Relaxed structures: amorphous As40Ga10Se45Te5

A learned potential made each cell by melting and quenching, and set its density. DFT then relaxed only the atoms.

A cell of the glass (32 As, 8 Ga, 36 Se and 4 Te atoms), relaxed in r2SCAN-D3:
80
Lattice="13.2348 0 0 0 13.2348 0 0 0 13.2348" pbc="T T T"
As 10.387 0.414 0.098
Se 12.697 0.985 0.131
As 5.195 4.54 0.194
As 5.408 2.078 0.654
As 5.747 9.965 0.769
As 3.477 10.976 0.878
Se 9.23 2.398 0.958
Se 7.27 5.296 1.227
Se 11.454 8.956 1.435
Se 13.038 3.756 1.782
Se 0.837 11.899 2.14
As 10.222 12.526 2.321
Se 4.094 5.43 2.36
As 2.014 9.835 2.529
Ga 10.985 2.921 2.606
Se 8.035 12.232 2.591
Ga 12.055 10.87 2.736
Se 2.911 1.889 3.169
As 12.78 5.562 3.334
Se 7.379 8.361 3.296
As 6.343 5.241 3.449
Se 11.062 0.924 3.922
Te 7.018 2.734 3.946
As 9.588 8.044 3.997
Se 10.6 4.771 4.107
As 4.652 11.946 4.057
Ga 3.142 4.033 4.194
As 2.833 10.413 4.778
Se 4.011 8.326 4.999
Se 12.143 10.349 5.048
As 3.848 0.865 5.092
As 0.049 2.153 5.204
Se 1.001 4.839 5.159
Ga 6.199 9.212 5.232
As 9.767 10.124 5.299
Se 6.162 11.488 5.862
As 8.948 6.567 6.047
Te 1.522 0.254 6.22
Se 4.304 4.568 6.227
Ga 6.241 3.207 6.367
As 9.628 2.626 6.529
Se 9.53 12.628 7.062
Se 7.091 7.815 7.162
Se 10.883 7.11 7.345
As 11.964 2.444 7.4
As 10.443 9.451 7.611
As 11.78 13.178 7.592
Te 8.289 4.536 7.758
Se 6.41 1.314 7.897
As 8.724 1.253 8.408
Se 0.915 5.37 8.603
As 8.453 8.806 8.963
Se 7.131 10.764 9.212
Se 3.669 7.35 9.639
Se 1.337 1.629 9.663
Se 4.448 3.728 9.741
As 1.291 7.379 9.781
As 13.186 11.065 9.819
Ga 2.097 3.886 10.061
Se 11.477 12.882 10.06
As 4.54 1.483 10.562
Se 11.21 3.527 10.578
As 11.782 5.986 10.908
As 4.22 9.348 10.885
Se 11.936 9.307 10.917
Ga 12.762 1.668 11.104
Se 7.355 3.965 11.182
Se 1.649 11.801 11.313
As 8.046 11.505 11.371
As 6.744 1.701 11.786
As 0.666 6.566 12.091
Ga 9.469 3.922 12.285
Se 1.813 4.531 12.355
Se 8.719 9.408 12.355
As 2.233 9.716 12.369
Se 5.464 8.104 12.509
Se 5.955 11.858 12.497
Se 3.359 1.552 12.71
As 10.881 10.36 12.83
Te 10.247 6.234 13.018

A cell of the glass (32 As, 8 Ga, 36 Se and 4 Te atoms), relaxed in r2SCAN-D3:
80
Lattice="13.2348 0 0 0 13.2348 0 0 0 13.2348" pbc="T T T"
As 11.966 5.525 0.121
Se 5.224 9.21 0.051
Se 0.811 6.865 0.718
Se 9.979 3.339 0.83
Se 6.184 4.097 0.907
As 0 9.424 0.868
Se 12.36 12.016 1.193
Se 5.697 0.078 1.286
Se 8.509 10.809 1.302
Se 12.951 2.362 1.684
As 1.706 1.003 1.957
As 6.226 8.319 1.984
Se 3.335 2.756 2.072
As 8.943 6.449 2.197
As 10.962 4.95 2.332
As 4.384 6.631 2.333
As 7.254 4.633 2.929
As 8.334 0.903 3.114
As 0.985 6.538 3.124
As 2.777 8.239 3.339
Se 12.428 8.087 3.697
Se 5.574 9.791 3.744
As 6.583 2.439 4.043
Se 10.326 1.858 4.25
Se 5.593 5.9 4.305
Te 9.118 7.703 4.411
As 3.393 3.047 4.456
As 3.727 0.623 4.857
Se 7.82 12.591 4.882
Te 0.795 2.824 5.028
Ga 6.654 8.22 5.165
Se 11.623 11.553 5.358
Se 2.785 7.685 5.676
As 1.433 0.428 5.893
Ga 9.956 13.161 5.891
As 12.473 8.015 6.119
Se 7.035 3.015 6.243
Ga 9.432 2.858 6.327
As 1.219 9.448 6.29
Te 10.597 5.177 6.482
As 10.628 9.727 6.562
Se 4.157 11.264 6.794
As 4.649 0.385 7.172
Se 6.58 8.097 7.486
As 12.391 3.734 7.738
Se 10.172 1.224 7.899
Se 3.974 4.745 7.892
As 2.433 1.225 8.023
As 0.432 5.865 8.22
Ga 6.055 10.305 8.247
Se 7.677 12.043 8.2
Se 1.461 8.972 8.585
Se 11.248 10.024 8.853
Ga 2.944 10.839 8.932
Se 1.554 12.731 9.398
As 5.762 4.189 9.469
As 2.235 4.796 9.539
Ga 9.209 11.005 9.626
As 11.165 4.144 9.931
Se 12.286 6.285 10.132
Se 4.774 10.263 10.278
As 6.078 6.459 10.565
Se 2.699 6.773 10.78
Se 8.149 2.354 11.031
Te 12.853 2.464 10.987
Se 8.291 9.301 11.05
Se 10.203 12.582 11.299
Se 4.42 3.469 11.359
Se 8.25 6.148 11.536
As 4.374 5.735 12.252
As 0.432 12.249 12.324
As 6.174 12.986 12.331
As 8.528 0.614 12.599
Se 1.717 10.229 12.574
As 7.104 10.591 12.62
Ga 8.144 4.102 12.676
Se 11.398 8.861 12.683
Se 2.203 0.593 12.879
As 0.481 3.743 13.124
Ga 10.479 10.995 13.164

A cell of the glass (32 As, 8 Ga, 36 Se and 4 Te atoms), relaxed in r2SCAN-D3:
80
Lattice="13.2348 0 0 0 13.2348 0 0 0 13.2348" pbc="T T T"
As 10.448 5.02 0.232
As 8.851 13.178 0.401
As 3.785 4.69 0.492
Se 7.386 3.42 0.688
As 3.892 7.1 0.984
As 7.126 11.451 1.006
Se 0.247 8.783 1.216
Se 5.612 0.124 1.344
Ga 0.177 3.04 1.688
As 10.045 7.818 1.71
As 5.375 3.377 1.953
As 5.828 8.308 1.964
As 11.703 4.699 2.339
Se 12.877 0.754 2.353
As 1.862 7.553 2.506
As 1.755 13.094 2.466
As 7.309 6.479 2.837
Se 2.207 3.661 2.986
Se 9.99 3.185 3.155
Se 10.654 9.384 3.306
As 3.293 1.573 3.384
Se 2.689 9.578 3.411
As 7.776 10.938 3.36
Se 5.849 4.819 3.786
As 4.848 8.85 4.198
As 9.015 12.976 4.208
As 5.54 11.268 4.33
Se 7.297 1.333 4.691
As 10.261 7.419 4.961
Se 12.849 3.687 5.247
Te 7.639 7.54 5.184
Te 0.012 10.812 5.211
Se 2.385 0.583 5.408
As 10.761 2.523 5.358
Se 0.676 6.896 5.696
Ga 1.383 2.512 6.326
As 9.977 4.664 6.363
Se 6.536 10.925 6.469
As 9.599 11.926 6.501
Se 11.994 12.565 6.547
Se 3.256 4.15 6.794
Ga 13.08 8.795 6.843
Ga 7.419 1.783 7.039
Te 10.456 8.573 7.24
Se 7.777 4.204 7.434
Ga 2.196 6.369 7.41
Se 4.01 7.975 7.673
Se 2.978 11.6 7.883
Se 9.354 0.592 8.023
Ga 5.363 12.219 8.09
Se 5.449 1.348 8.307
Se 11.305 4.711 8.327
Se 0.993 1.991 8.693
Se 0.618 8.902 9.13
As 2.87 3.588 9.17
As 2.924 9.429 9.218
Ga 9.231 4.794 9.488
Se 1.619 5.558 9.63
Ga 1.938 13.091 9.565
Se 6.818 11.175 9.749
Se 8.604 7.034 10.032
As 7.877 13.221 10.126
Se 13.038 12.336 10.312
Se 8.91 2.899 10.876
As 12.628 3.696 11.234
Se 3.503 0.454 11.283
Se 9.693 12.413 11.513
Te 5.362 5.108 11.586
As 4.106 7.415 11.662
Se 6.043 8.759 11.723
Se 12.315 5.889 12.205
As 7.711 7.042 12.226
As 1.426 9.497 12.438
As 10.685 2.76 12.49
As 0.116 11.69 12.527
Se 1.012 2.696 12.675
As 6.867 1.265 12.855
As 2.309 12.748 13.12
Se 9.14 9.068 13.227
Se 3.424 10.615 13.184

A cell of the glass (32 As, 8 Ga, 36 Se and 4 Te atoms), relaxed in r2SCAN-D3:
80
Lattice="13.2348 0 0 0 13.2348 0 0 0 13.2348" pbc="T T T"
Ga 1.692 10.582 0.439
As 8.97 12.321 0.469
As 10.506 5.048 0.618
Se 2.23 2.868 0.659
Ga 5.181 11.059 0.755
As 10.763 10.594 0.89
As 2.428 5.33 0.979
Se 5.129 0.179 1.105
As 11.413 7.423 1.142
As 9.282 8.591 1.2
As 0.025 2.313 1.41
Se 4.782 5.259 1.422
Se 1.061 8.652 1.748
Se 8.277 4.806 1.782
Se 12.503 4.589 1.869
Te 1.684 12.201 2.74
Se 4.841 9.853 3.004
As 8.881 12.577 2.978
As 3.915 0.34 3.127
Se 10.036 1.448 3.123
Se 11.062 11.496 3.072
Ga 2.322 9.727 3.467
Ga 8.392 3.066 3.616
Ga 4.917 4.247 3.603
Se 9.139 8.508 3.603
Ga 8.264 6.347 3.688
Se 6.234 2.294 3.982
As 5.423 11.891 4.168
As 1.588 5.684 4.354
Se 5.977 6.309 4.64
Se 2.872 3.673 4.652
Se 12.441 2.854 4.894
Se 9.173 4.734 5.354
Se 1.604 9.143 5.684
As 12.877 5.032 5.755
As 2.731 7.059 6.114
Se 4.307 11.485 6.236
Se 12.267 12.651 6.605
As 7.253 5.63 6.66
As 8.148 11.38 6.738
Se 8.681 7.739 6.808
As 6.837 9.272 6.766
Ga 11.806 1.783 6.952
As 1.267 4.146 7.347
Se 9.396 1.958 7.384
Se 6.138 2.999 7.452
As 5.996 12.52 7.663
Se 12.09 8.46 7.771
Se 1.672 6.345 8.241
As 4.208 3.45 8.52
Te 3.382 0.896 8.627
Se 13.065 2.886 8.799
Se 4.844 7.423 8.841
As 11.488 12.228 8.761
Se 9.163 11.287 8.88
As 10.748 6.855 8.987
As 6.607 9.057 9.215
Se 1.509 10.588 9.335
As 12.41 10.038 9.529
As 9.477 1.174 9.646
Se 5.414 11.16 9.57
As 8.116 4.816 9.985
As 10.145 3.487 10.442
As 0.934 12.66 10.492
Te 7.031 1.059 10.643
As 9.833 8.308 10.796
Te 12.339 5.673 10.878
Se 3.14 0.257 11.047
Se 4.607 3.905 11.038
Ga 4.673 6.43 11.04
As 6.873 3.445 11.658
As 8.596 6.389 11.834
Se 2.472 6.512 12.079
As 12.011 8.002 12.061
Se 12.33 2.219 12.388
Se 6.458 7.322 12.374
Se 3.667 10.139 12.451
Se 13.224 11.833 12.519
As 10.072 2.731 12.813
Se 7.37 10.707 13.006

A cell of the glass (32 As, 8 Ga, 36 Se and 4 Te atoms), relaxed in r2SCAN-D3:
80
Lattice="13.2348 0 0 0 13.2348 0 0 0 13.2348" pbc="T T T"
Se 3.548 7.118 0.008
Se 10.174 3.812 0.072
Se 8.202 6.81 0.496
As 6.578 8.577 0.564
As 9.927 8.497 0.811
Se 10.549 12.971 0.761
Se 0.998 4.711 1.021
As 4.321 12.681 1.038
As 0.998 2.367 1.543
Se 8.263 10.077 1.47
Ga 10.314 2.001 1.586
Se 2.073 12.274 1.868
Se 5.196 5.49 2.122
As 13.001 7.809 2.126
Se 4.44 1.513 2.255
As 12.445 5.399 2.417
As 5.239 7.867 2.602
Se 5.513 11.375 2.712
Se 12.376 2.036 2.953
Se 10.81 8.285 3.056
As 8.415 2.121 3.2
Se 8.648 4.503 3.267
As 2.76 0.456 3.673
Se 1.246 7.793 4.005
As 6.472 5.214 4.167
Se 7.024 7.542 4.223
Se 12.549 11.752 4.198
Se 2.16 4.059 4.279
As 0.385 5.636 4.663
As 4.508 12.209 4.723
As 9.908 1.764 5.121
Se 2.966 10.404 5.101
Te 8.271 11.803 5.217
As 11.078 3.948 5.339
Ga 10.723 12.606 5.487
As 12.826 10.462 6.228
Se 6.423 2.104 6.293
As 1.987 2.919 6.367
Se 9.573 8.408 6.36
As 9.023 4.702 6.63
As 1.679 11.716 6.62
Te 12.592 2.708 7.141
Se 6.107 9.674 7.14
As 8.643 2.277 7.169
As 8.475 10.294 7.343
Se 5.811 5.862 7.43
Se 11.588 12.011 7.645
As 5.181 3.538 7.763
Se 12.822 7.15 7.787
Se 2.344 4.69 7.967
Ga 10.574 7.603 8.359
Ga 0.019 4.96 8.474
Se 2.522 10.595 8.641
Se 9.516 5.409 8.955
Te 2.23 1.125 9.134
Ga 7.222 6.376 9.258
As 5.651 9.944 9.446
Te 6.734 12.464 9.61
Se 3.334 7.139 9.73
As 6.477 2.894 9.82
Se 10.193 1.229 10.302
Se 10.369 8.995 10.315
As 12.701 9.538 10.323
Se 7.351 8.481 10.405
As 2.297 12.092 10.484
Se 13.016 4.406 10.824
As 13.074 11.945 10.997
Ga 1.459 2.677 11.07
Se 6.529 4.928 11.14
As 4.852 1.61 11.195
Ga 4.174 5.673 11.415
As 3.059 8.746 11.513
Ga 11.444 2.655 11.738
As 9.807 12.576 11.772
As 0.703 8.263 12.054
As 7.323 12.476 12.175
Se 3.488 3.425 12.255
Se 0.16 1.299 12.616
Se 6.704 1.508 12.818
As 12.788 10.31 12.767

A cell of the glass (32 As, 8 Ga, 36 Se and 4 Te atoms), relaxed in r2SCAN-D3:
80
Lattice="13.2348 0 0 0 13.2348 0 0 0 13.2348" pbc="T T T"
Se 4.027 1.397 0.075
As 6.34 1.42 0.583
As 11.552 1.58 0.947
Te 12.111 9.705 0.941
Se 2.729 9.869 1.057
As 6.711 12.252 1.106
Te 8.852 3.534 1.388
Se 9.144 12.286 1.424
As 6.006 6.571 1.6
Se 11.397 3.861 1.742
Se 9.662 7.784 2.219
Ga 8.162 5.786 2.523
Se 1.053 12.903 2.511
Se 1.438 4.008 2.76
As 12.039 0.162 3.026
As 0.374 6.075 3.217
As 1.549 9.457 3.169
As 8.377 9.509 3.324
Se 5.932 12.581 3.344
Se 5.626 3.521 3.479
Te 5.913 8.23 3.645
Se 2.384 7.274 3.754
Ga 6.552 1.493 4.292
Se 9.022 1.118 4.36
Se 3.114 10.522 4.719
Ga 1.706 12.577 4.806
Ga 1.331 2.871 4.874
Se 8.485 5.539 4.898
Se 12.35 1.604 5.01
As 10.343 3.14 5.023
As 4.876 4.663 5.447
Se 9.517 9.321 5.375
Se 2.916 1.239 5.504
As 12.597 5.512 5.51
As 6.536 6.599 5.713
Se 13.233 11.58 6.202
Se 12.68 7.727 6.441
Se 6.03 11.045 6.433
Se 1.11 4.448 6.657
Ga 8.736 0.948 6.826
Se 6.27 1.319 6.77
As 1.684 10.054 6.885
Ga 8.129 10.211 7.142
As 6.424 3.738 7.201
Se 9.97 2.914 7.385
Se 9.647 7.296 7.945
Se 9.596 12.177 7.864
Se 4.234 8.224 8.058
Se 2.951 11.682 8.154
As 4.965 10.43 8.518
As 0.072 7.183 8.721
Se 4.706 3.909 8.853
As 6.233 7.131 9.155
As 8.187 8.748 9.175
Se 13.087 9.495 9.404
As 2.629 1.304 9.46
As 11.09 6.27 9.596
Se 0.421 0.322 9.686
Ga 9.175 12.653 10.221
As 5.757 13.173 10.192
Se 8.081 5.309 10.422
Se 8.959 1.795 10.57
Te 1.82 3.524 10.55
Ga 6.024 4.154 10.85
As 12.858 2.165 11.024
As 1.611 9.232 11.082
Se 7.256 11.504 11.137
As 10.453 7.951 11.275
As 6.771 1.816 11.414
Se 11.151 11.939 11.4
As 3.641 13.109 11.427
As 5.197 7.553 11.465
Se 0.988 7.15 12.101
Se 4.542 5.342 12.229
As 8.84 6.369 12.447
As 9.829 10.698 12.937
As 0.973 10.86 12.9
As 7.044 8.022 13.05
As 12.046 7.26 13.073
Se 0.473 1.605 13.206
